Relaxed crystal structures

MgTaIr2 (Fm-3m), relaxed in r2SCAN:
{"group": "Fm-3m", "cell": {"a": 6.283}, "sites": [["Mg", "4a", 0, 0, 0], ["Ta", "4b", 0.5, 0.5, 0.5], ["Ir", "8c", 0.25, 0.25, 0.25]]}

Mg3Ir5Si2 (P4/mbm), relaxed in r2SCAN:
{"group": "P4/mbm", "cell": {"a": 9.635, "c": 3.221}, "sites": [["Mg", "2a", 0, 0, 0], ["Mg", "4g", 0.1722, 0.6722, 0], ["Ir", "2c", 0, 0.5, 0.5], ["Ir", "8j", 0.0711, 0.2067, 0.5], ["Si", "4g", 0.3701, 0.8701, 0]]}
